Relaxed point defects in YSI (R3m)

Each is one defect in a periodic cell, named by the atoms that it adds and removes. Nearby atoms may have rearranged, and its site needn't be the most stable one. Unless it was free, the lattice is the bulk crystal's, which may come from another functional.

Cl in place of one S atom (ClI16S15Y16, charge -1, atomic moments summing to 1.2 μB), relaxed in r2SCAN+rVV10:
48
Lattice="8.2901 -4.7863 -6.4697 0 9.5726 -6.4697 8.2901 4.7863 6.4697" pbc="T T T"
I 8.291 2.361 -10.874
I 6.228 5.978 -10.864
I 10.356 5.98 -10.868
Cl 8.292 4.571 -7.669
S 8.291 -2.483 -7.635
S 6.148 1.217 -7.645
S 10.435 1.218 -7.645
S 4.233 4.823 -7.569
S 12.35 4.825 -7.572
S 2.074 8.363 -7.603
S 6.16 8.395 -7.636
S 10.423 8.397 -7.636
S 14.508 8.363 -7.604
Y 6.328 -1.146 -6.469
Y 10.255 -1.146 -6.471
Y 4.158 2.425 -6.462
Y 12.427 2.427 -6.465
Y 2.119 5.976 -6.471
Y 14.465 5.975 -6.472
Y 0.001 9.549 -6.452
Y 8.291 9.487 -6.496
Y 8.292 2.085 -6.391
Y 6.333 6.081 -6.392
Y 10.252 6.081 -6.392
I 4.149 0.001 -4.416
I 12.434 0.002 -4.419
I 2.073 3.595 -4.399
I 6.269 3.588 -4.423
I 10.316 3.588 -4.425
I 14.51 3.596 -4.399
I 4.172 7.198 -4.417
I 12.415 7.197 -4.419
I 6.229 10.769 -4.427
I 10.355 10.767 -4.425
I 8.291 7.212 -4.255
I 8.294 -0.081 -4.247
S 4.107 2.426 -1.136
S 8.292 2.358 -1.113
S 12.476 2.426 -1.135
S 6.217 5.997 -1.13
S 10.367 5.996 -1.127
S 8.292 9.594 -1.12
Y 4.127 0.044 -0.018
Y 12.456 0.044 -0.017
Y 6.201 3.588 -0.028
Y 10.382 3.587 -0.025
Y 8.292 7.194 -0.008
I 8.292 4.78 2.038

Cl in place of one S atom (ClI16S15Y16, charge -3), loosely relaxed in r2SCAN+rVV10:
48
Lattice="8.2901 -4.7863 -6.4697 0 9.5726 -6.4697 8.2901 4.7863 6.4697" pbc="T T T"
Y 8.292 4.77 -12.883
I 6.217 5.969 -10.87
I 10.361 5.97 -10.866
I 8.288 2.371 -10.837
S 8.292 -2.511 -7.657
Cl 8.297 4.654 -7.663
S 6.159 1.252 -7.645
S 10.424 1.25 -7.646
S 4.174 4.772 -7.612
S 12.409 4.776 -7.617
S 2.064 8.338 -7.6
S 6.183 8.337 -7.64
S 10.399 8.334 -7.637
S 14.519 8.339 -7.603
Y 6.37 -1.121 -6.457
Y 10.21 -1.123 -6.453
Y 4.131 2.41 -6.456
Y 8.288 9.502 -6.51
Y 2.096 5.984 -6.406
Y 6.187 6.042 -6.358
Y 10.393 6.04 -6.36
Y 14.49 5.981 -6.414
Y 8.29 2.093 -6.35
I 4.147 -0.016 -4.414
I 12.432 -0.011 -4.418
I 2.069 3.575 -4.371
I 6.235 3.567 -4.407
I 10.354 3.561 -4.414
I 14.516 3.577 -4.373
I 4.142 7.206 -4.373
I 8.291 7.17 -4.379
I 12.446 7.204 -4.377
I 6.236 10.75 -4.432
I 10.347 10.749 -4.433
I 8.29 -0.095 -4.207
S 4.091 2.405 -1.113
S 8.292 2.373 -1.145
S 12.495 2.404 -1.112
S 6.242 5.959 -1.14
S 10.348 5.962 -1.136
S 8.295 9.564 -1.134
Y 4.13 0.003 0.005
Y 12.449 0.002 -0.003
Y 6.186 3.569 -0.033
Y 10.395 3.569 -0.036
Y 4.166 7.194 0
Y 8.292 7.215 0.004
I 8.297 4.751 2.028

Cl in place of one S atom (ClI16S15Y16, charge -2, atomic moments summing to 0.6 μB), loosely relaxed in r2SCAN+rVV10:
48
Lattice="8.2901 -4.7863 -6.4697 0 9.5726 -6.4697 8.2901 4.7863 6.4697" pbc="T T T"
Y 8.28 4.78 -12.907
I 8.284 2.387 -10.857
I 6.193 5.989 -10.888
I 10.369 5.983 -10.888
Cl 8.287 4.696 -7.678
S 8.281 -2.467 -7.644
S 6.149 1.26 -7.637
S 10.413 1.257 -7.64
S 4.16 4.767 -7.602
S 12.405 4.774 -7.607
S 6.221 8.347 -7.63
S 10.345 8.347 -7.624
S 2.046 8.362 -7.614
S 14.516 8.358 -7.616
Y 6.315 -1.123 -6.481
Y 10.245 -1.122 -6.478
Y 8.277 9.549 -6.469
Y 8.28 2.158 -6.377
Y 4.114 2.415 -6.435
Y 12.448 2.418 -6.45
Y 2.086 5.992 -6.433
Y 6.14 6.045 -6.359
Y 10.417 6.041 -6.365
Y 14.481 5.99 -6.431
I 4.147 -0.015 -4.411
I 12.423 -0.003 -4.418
I 2.044 3.591 -4.378
I 6.237 3.581 -4.405
I 10.33 3.58 -4.407
I 14.518 3.585 -4.379
I 4.11 7.212 -4.365
I 8.285 7.171 -4.398
I 12.444 7.211 -4.369
I 6.206 10.754 -4.415
I 10.359 10.755 -4.425
I 8.277 -0.061 -4.259
S 4.088 2.408 -1.122
S 8.284 2.384 -1.136
S 12.473 2.409 -1.117
S 6.219 5.967 -1.128
S 10.349 5.97 -1.129
S 8.283 9.571 -1.149
Y 4.136 -0.016 -0.021
Y 12.43 -0.014 -0.023
Y 6.186 3.571 -0.021
Y 10.375 3.578 -0.019
Y 8.283 7.212 -0.005
I 8.279 4.771 2.041

Cl in place of one S atom (ClI32S31Y32, charge +1), relaxed in r2SCAN+rVV10:
96
Lattice="-8.2901 -4.7863 12.9394 0 9.5726 12.9394 -8.2901 4.7863 -12.9394" pbc="T T T"
Cl -8.291 4.785 -7.554
Y -12.447 2.385 -6.447
Y -4.132 2.384 -6.448
Y -8.29 9.586 -6.447
I -10.346 3.598 -4.392
I -6.235 3.598 -4.393
I -8.29 7.157 -4.393
S -12.434 2.393 -1.119
S -8.29 2.391 -1.119
S -4.147 2.393 -1.119
S -10.364 5.982 -1.119
S -6.217 5.982 -1.119
S -8.29 9.57 -1.119
Y -12.431 -0.003 0.01
Y -8.29 -0.002 0.02
Y -4.148 -0.003 0.01
Y 0 -0.001 0.001
Y -14.508 3.594 0.01
Y -10.361 3.59 0.019
Y -6.219 3.59 0.02
Y -2.072 3.594 0.01
Y -12.436 7.179 0.021
Y -8.29 7.178 0.019
Y -4.144 7.179 0.021
Y -10.366 10.767 0.01
Y -6.213 10.767 0.01
I -14.51 1.195 2.076
I -10.366 1.195 2.078
I -6.215 1.195 2.078
I -2.071 1.195 2.076
I -12.437 4.783 2.078
I -8.29 4.786 2.082
I -4.143 4.783 2.078
I -10.361 8.378 2.078
I -6.219 8.378 2.078
I -8.29 11.967 2.076
S -8.29 -0.012 5.337
S -10.368 3.585 5.348
S -6.214 3.585 5.348
S -12.444 7.182 5.337
S -8.29 7.182 5.349
S -4.137 7.182 5.336
S -12.457 0.008 5.366
S -4.123 0.009 5.366
S -14.51 3.564 5.367
S -2.072 3.564 5.366
S -10.343 10.78 5.366
S -6.238 10.78 5.366
Y -10.342 1.194 6.473
Y -6.238 1.194 6.474
Y -12.425 4.804 6.474
Y -8.29 4.784 6.472
Y -4.155 4.804 6.474
Y -10.373 8.357 6.474
Y -6.206 8.357 6.473
Y -14.399 1.258 6.58
Y -2.181 1.258 6.581
Y -8.29 11.839 6.58
I -10.365 -1.194 8.541
I -6.215 -1.195 8.541
I -8.29 2.389 8.538
I -14.505 5.977 8.541
I -10.362 5.981 8.539
I -6.218 5.981 8.54
I -2.076 5.977 8.541
I -12.43 9.571 8.541
I -4.15 9.571 8.541
I -12.406 2.407 8.572
I -4.174 2.407 8.573
I -8.29 9.539 8.572
S -8.29 -2.392 11.815
S -10.365 1.198 11.815
S -6.216 1.198 11.815
S -12.434 4.782 11.815
S -8.29 4.785 11.811
S -4.147 4.782 11.815
S -14.506 8.373 11.816
S -10.36 8.375 11.815
S -6.221 8.375 11.815
S -2.075 8.374 11.816
Y -8.29 2.395 12.951
Y -10.36 5.981 12.951
Y -6.219 5.981 12.951
I -8.29 -0.001 15.015
I -10.36 3.591 15.015
I -6.22 3.591 15.015
I -12.436 7.179 15.015
I -8.29 7.176 15.015
I -4.145 7.179 15.015
S -8.29 2.386 18.285
S -10.368 5.983 18.284
S -6.213 5.984 18.285
Y -10.355 3.593 19.422
Y -6.224 3.593 19.422
Y -8.29 7.17 19.422
I -8.29 4.785 21.488

Cl in place of one S atom (ClI16S15Y16, atomic moments summing to 0.6 μB), relaxed in HSE06:
48
Lattice="8.2901 -4.7863 -6.4697 0 9.5726 -6.4697 8.2901 4.7863 6.4697" pbc="T T T"
I 8.29 2.397 -10.903
I 6.214 5.982 -10.882
I 10.364 5.983 -10.904
S 8.279 -2.388 -7.589
S 6.228 1.19 -7.571
S 10.338 1.196 -7.574
S 4.161 4.695 -7.615
Cl 8.277 4.793 -7.57
S 12.422 4.809 -7.57
S 2.022 8.403 -7.627
S 6.304 8.407 -7.62
S 10.373 8.365 -7.572
S 14.497 8.379 -7.583
Y 2.187 6.041 -6.471
Y 4.152 9.445 -6.474
Y 8.274 2.292 -6.405
Y 4.135 2.385 -6.426
Y 10.441 6.047 -6.4
Y 5.957 6.135 -6.368
Y 8.294 9.591 -6.434
I 12.428 0.008 -4.451
I 4.159 -0.024 -4.402
I 8.307 -0.025 -4.422
I 2.073 3.596 -4.415
I 6.247 3.618 -4.438
I 10.346 3.596 -4.449
I 14.501 3.589 -4.445
I 8.276 7.148 -4.444
I 12.463 7.182 -4.419
I 6.215 10.762 -4.418
I 10.391 10.767 -4.4
I 4.08 7.212 -4.251
S 4.161 2.334 -1.115
S 8.308 2.393 -1.113
S 12.428 2.395 -1.124
S 6.228 5.976 -1.12
S 10.375 5.968 -1.107
S 8.347 9.589 -1.113
Y 0.001 0.003 -0.004
Y 12.443 0.019 0.005
Y 2.101 3.545 -0.034
Y 6.212 3.567 -0.016
Y 10.361 3.59 0.026
Y 14.497 3.573 0.004
Y 4.158 7.174 -0.027
Y 8.308 7.198 -0.016
Y 6.271 10.765 -0.026
I 8.277 4.795 2.031

Cl in place of one S atom (ClI16S15Y16, charge -1, atomic moments summing to 1.2 μB), relaxed in HSE06:
48
Lattice="8.2901 -4.7863 -6.4697 0 9.5726 -6.4697 8.2901 4.7863 6.4697" pbc="T T T"
I 8.293 2.345 -10.896
I 6.223 5.983 -10.89
I 10.359 5.981 -10.889
S 8.291 -2.483 -7.619
S 6.148 1.219 -7.638
S 10.435 1.218 -7.639
Cl 8.292 4.565 -7.619
S 4.227 4.82 -7.558
S 12.356 4.821 -7.56
S 2.071 8.367 -7.585
S 6.163 8.403 -7.611
S 10.42 8.403 -7.611
S 14.512 8.368 -7.587
Y 6.337 -1.135 -6.465
Y 10.247 -1.136 -6.466
Y 4.163 2.425 -6.462
Y 12.419 2.426 -6.465
Y 2.123 5.98 -6.477
Y 14.46 5.982 -6.477
Y 8.292 9.495 -6.496
Y 8.292 2.06 -6.384
Y 6.319 6.085 -6.403
Y 10.266 6.084 -6.403
Y 0.001 9.547 -6.449
I 4.148 0.004 -4.438
I 12.437 0.005 -4.441
I 2.065 3.604 -4.422
I 6.284 3.591 -4.448
I 10.301 3.591 -4.447
I 14.518 3.603 -4.425
I 4.165 7.197 -4.426
I 12.417 7.197 -4.424
I 6.213 10.771 -4.443
I 10.372 10.771 -4.442
I 8.294 7.199 -4.313
I 8.292 -0.093 -4.244
S 4.095 2.426 -1.103
S 8.292 2.365 -1.108
S 12.488 2.426 -1.099
S 6.214 5.998 -1.107
S 10.37 5.997 -1.108
S 8.291 9.591 -1.086
Y 4.126 0.036 -0.012
Y 12.457 0.034 -0.012
Y 6.203 3.584 -0.03
Y 10.38 3.584 -0.029
Y 8.293 7.185 -0.006
I 8.292 4.782 2.015

Cl in place of one S atom (ClI16S15Y16, charge -3), relaxed in HSE06:
48
Lattice="8.2901 -4.7863 -6.4697 0 9.5726 -6.4697 8.2901 4.7863 6.4697" pbc="T T T"
Y 8.291 4.755 -12.849
I 8.292 2.313 -10.87
I 6.242 5.981 -10.829
I 10.341 5.978 -10.829
S 8.292 -2.569 -7.629
S 6.13 1.213 -7.65
S 10.453 1.212 -7.649
Cl 8.292 4.497 -7.603
S 6.048 8.417 -7.641
S 10.534 8.418 -7.64
S 4.236 4.823 -7.54
S 12.347 4.824 -7.541
S 2.049 8.354 -7.547
S 14.533 8.354 -7.55
Y 4.188 2.42 -6.464
Y 12.397 2.42 -6.466
Y 2.151 5.967 -6.463
Y 14.432 5.968 -6.462
Y 8.291 9.298 -6.538
Y 6.447 -1.107 -6.423
Y 10.137 -1.108 -6.421
Y 6.437 6.138 -6.423
Y 10.148 6.137 -6.423
Y 8.291 1.964 -6.348
I 4.14 -0.014 -4.457
I 12.446 -0.014 -4.457
I 6.277 3.585 -4.455
I 10.309 3.585 -4.457
I 6.239 10.768 -4.472
I 10.344 10.767 -4.472
I 2.045 3.577 -4.435
I 14.538 3.577 -4.435
I 4.194 7.191 -4.425
I 12.389 7.191 -4.423
I 8.292 7.204 -4.216
I 8.29 -0.12 -4.134
S 8.291 2.31 -1.099
S 4.061 2.428 -1.094
S 12.522 2.428 -1.092
S 6.203 5.989 -1.122
S 10.381 5.989 -1.121
S 8.291 9.602 -1.065
Y 6.199 3.55 -0.082
Y 10.384 3.55 -0.082
Y 4.105 0.056 0.015
Y 12.479 0.056 0.014
Y 8.292 7.166 -0.046
I 8.292 4.759 1.987

Cl in place of one S atom (ClI16S15Y16, charge -2, atomic moments summing to 0.6 μB), loosely relaxed in HSE06:
48
Lattice="8.2901 -4.7863 -6.4697 0 9.5726 -6.4697 8.2901 4.7863 6.4697" pbc="T T T"
Y 8.281 4.771 -12.885
I 8.28 2.366 -10.872
I 6.192 5.991 -10.877
I 10.377 5.979 -10.884
S 8.279 -2.482 -7.615
S 6.121 1.219 -7.62
S 10.43 1.195 -7.627
S 4.12 4.705 -7.61
S 12.443 4.693 -7.621
Cl 8.283 4.776 -7.561
S 2 8.396 -7.622
S 6.288 8.422 -7.626
S 10.314 8.428 -7.615
S 14.546 8.406 -7.612
Y 6.315 -1.151 -6.476
Y 10.262 -1.175 -6.485
Y 12.438 2.381 -6.455
Y 2.144 6.041 -6.467
Y 14.388 6.046 -6.453
Y 4.13 9.441 -6.474
Y 12.443 9.505 -6.481
Y 8.281 2.123 -6.44
Y 4.122 2.389 -6.422
Y 5.993 6.112 -6.419
Y 10.575 6.106 -6.422
I 6.25 3.601 -4.473
I 10.325 3.594 -4.483
I 8.286 7.153 -4.478
I 4.148 -0.024 -4.407
I 12.419 -0.032 -4.419
I 2.039 3.601 -4.405
I 14.499 3.592 -4.409
I 6.19 10.767 -4.422
I 10.383 10.782 -4.412
I 8.29 -0.052 -4.309
I 4.104 7.185 -4.29
I 12.451 7.212 -4.302
S 4.1 2.343 -1.088
S 8.287 2.41 -1.102
S 12.466 2.375 -1.092
S 6.224 5.97 -1.111
S 10.341 5.985 -1.099
S 8.274 9.624 -1.072
Y 8.287 0.022 0.029
Y 6.161 3.563 -0.024
Y 10.395 3.579 -0.015
Y 8.273 7.233 -0.018
I 8.279 4.781 2.004
